Relaxed crystal structures

RhPd3 (I4/mmm), relaxed in r2SCAN:
{"group": "I4/mmm", "cell": {"a": 3.877, "c": 7.871}, "sites": [["Rh", "2a", 0, 0, 0], ["Pd", "2b", 0, 0, 0.5], ["Pd", "4d", 0, 0.5, 0.25]]}

CoBe3 (I4/mmm), relaxed in r2SCAN:
{"group": "I4/mmm", "cell": {"a": 3.088, "c": 6.984}, "sites": [["Co", "2a", 0, 0, 0], ["Be", "2b", 0, 0, 0.5], ["Be", "4d", 0, 0.5, 0.25]]}
